Relaxed structures from a DFT study of MoF adsorbed on Si-terminated Mo5Si3(110)

They can include metastable forms and reference structures, such as a clean host or a free molecule. Learned potentials proposed many of the starting structures, and made any amorphous part.

A slab (FMo31Si24), relaxed in rev-vdW-DF2 with the first 21 atoms held:
56
Lattice="10.0396 0 0 -0.743 10.012 0 0 0 22.5" pbc="T T F"
Si 9.141 0.834 6
Si 7.344 2.503 6
Si 5.547 4.172 6
Si 3.75 5.84 6
Si 1.953 7.509 6
Si 0.156 9.178 6
Mo 6.842 0.161 7.01
Mo 1.4 1.508 7.01
Mo 3.248 3.498 7.01
Mo 7.846 4.845 7.01
Mo -0.346 6.835 7.01
Mo 4.251 8.183 7.01
Si 4.121 0.834 7.129
Si 0.527 4.172 7.129
Si 6.973 7.509 7.129
Mo 8.93 2.409 8.058
Mo 5.758 2.597 8.058
Mo 5.335 5.746 8.058
Mo 2.164 5.935 8.058
Mo 1.741 9.083 8.058
Mo 8.61 9.272 8.058
Mo 5.003 0.006 9.437
Si 0.766 0.827 9.375
Si 7.46 0.832 9.39
Mo 3.23 1.652 9.437
Mo 1.399 3.344 9.435
Si 3.871 4.163 9.391
Si 7.224 4.176 9.37
Mo -0.356 4.986 9.432
Mo 7.85 6.689 9.432
Si 0.27 7.498 9.374
Si 3.62 7.5 9.375
Mo 6.082 8.317 9.435
Mo 8.954 2.414 10.747
Mo 5.756 2.593 10.679
Mo 5.338 5.769 10.746
Mo 2.154 5.893 10.719
Mo 1.725 9.067 10.722
Mo 8.568 9.26 10.717
Mo 1.383 1.523 11.733
Mo 7.866 4.867 11.718
Mo -0.345 6.838 11.737
Mo 4.267 8.168 11.734
Mo 6.793 0.14 11.767
Si 4.068 0.777 11.789
Mo 3.233 3.449 11.769
Si 0.527 4.171 11.854
Si 6.971 7.508 11.854
Si 9.12 0.797 12.772
Si 7.382 2.557 12.818
Si 5.597 4.213 12.817
Si 3.715 5.818 12.771
Si 1.946 7.498 12.758
Si 0.143 9.171 12.757
Mo 5.148 1.939 13.586
F 4.758 1.501 15.358

A slab (FMo31Si24), relaxed in rev-vdW-DF2 with the first 21 atoms held:
56
Lattice="10.0396 0 0 -0.743 10.012 0 0 0 22.5" pbc="T T F"
Si 9.141 0.834 6
Si 7.344 2.503 6
Si 5.547 4.172 6
Si 3.75 5.84 6
Si 1.953 7.509 6
Si 0.156 9.178 6
Mo 6.842 0.161 7.01
Mo 1.4 1.508 7.01
Mo 3.248 3.498 7.01
Mo 7.846 4.845 7.01
Mo -0.346 6.835 7.01
Mo 4.251 8.183 7.01
Si 4.121 0.834 7.129
Si 0.527 4.172 7.129
Si 6.973 7.509 7.129
Mo 8.93 2.409 8.058
Mo 5.758 2.597 8.058
Mo 5.335 5.746 8.058
Mo 2.164 5.935 8.058
Mo 1.741 9.083 8.058
Mo 8.61 9.272 8.058
Mo 5.004 0.02 9.432
Si 0.776 0.843 9.391
Si 7.464 0.83 9.369
Mo 3.25 1.663 9.436
Mo 1.418 3.354 9.437
Si 3.883 4.179 9.375
Si 7.228 4.174 9.391
Mo -0.354 5 9.437
Mo 7.863 6.702 9.436
Si 0.286 7.519 9.375
Si 3.636 7.52 9.375
Mo 6.095 8.329 9.432
Mo 8.932 2.411 10.679
Mo 5.734 2.593 10.747
Mo 5.377 5.759 10.718
Mo 2.18 5.952 10.722
Mo 1.751 9.126 10.718
Mo 8.607 9.248 10.747
Mo 6.823 0.14 11.717
Mo 3.264 3.483 11.734
Mo -0.362 6.85 11.734
Mo 4.25 8.181 11.737
Mo 1.417 1.559 11.768
Si 0.58 4.229 11.788
Mo 7.895 4.866 11.768
Si 4.123 0.835 11.855
Si 6.973 7.511 11.855
Si 9.091 0.793 12.818
Si 7.306 2.45 12.817
Si 5.567 4.209 12.77
Si 3.762 5.847 12.758
Si 1.959 7.522 12.758
Si 0.191 9.201 12.77
Mo 9.539 3.067 13.586
F -0.11 3.495 15.36

A slab (FMo31Si24), relaxed in rev-vdW-DF2 with the first 21 atoms held:
56
Lattice="10.0396 0 0 -0.743 10.012 0 0 0 22.5" pbc="T T F"
Si 9.141 0.834 6
Si 7.344 2.503 6
Si 5.547 4.172 6
Si 3.75 5.84 6
Si 1.953 7.509 6
Si 0.156 9.178 6
Mo 6.842 0.161 7.01
Mo 1.4 1.508 7.01
Mo 3.248 3.498 7.01
Mo 7.846 4.845 7.01
Mo -0.346 6.835 7.01
Mo 4.251 8.183 7.01
Si 4.121 0.834 7.129
Si 0.527 4.172 7.129
Si 6.973 7.509 7.129
Mo 8.93 2.409 8.058
Mo 5.758 2.597 8.058
Mo 5.335 5.746 8.058
Mo 2.164 5.935 8.058
Mo 1.741 9.083 8.058
Mo 8.61 9.272 8.058
Mo 5.009 0.013 9.439
Si 0.788 0.837 9.376
Si 7.471 0.839 9.366
Mo 3.24 1.645 9.424
Mo 1.415 3.352 9.429
Si 3.874 4.168 9.366
Si 7.207 4.179 9.391
Mo -0.347 4.989 9.43
Mo 7.862 6.673 9.407
Si 0.282 7.518 9.371
Si 3.662 7.512 9.433
Mo 6.094 8.327 9.449
Mo 8.95 2.45 10.716
Mo 5.294 5.734 10.741
Mo 2.131 5.925 10.714
Mo 1.792 9.073 10.732
Mo 8.637 9.28 10.723
Mo 5.742 2.581 10.754
Mo 6.851 0.213 11.699
Mo 1.392 1.471 11.744
Mo 3.237 3.425 11.706
Mo 7.882 4.849 11.746
Mo -0.338 6.803 11.719
Si 7.09 7.489 11.726
Si 4.112 0.834 11.837
Si 0.544 4.151 11.857
Mo 4.313 8.23 11.971
Si 9.141 0.835 12.76
Si 7.367 2.508 12.771
Si 3.58 5.67 12.801
Si 1.931 7.493 12.778
Si 0.172 9.163 12.765
Si 5.532 4.156 12.851
Mo 5.718 6.561 13.448
F 4.887 8.332 14.1
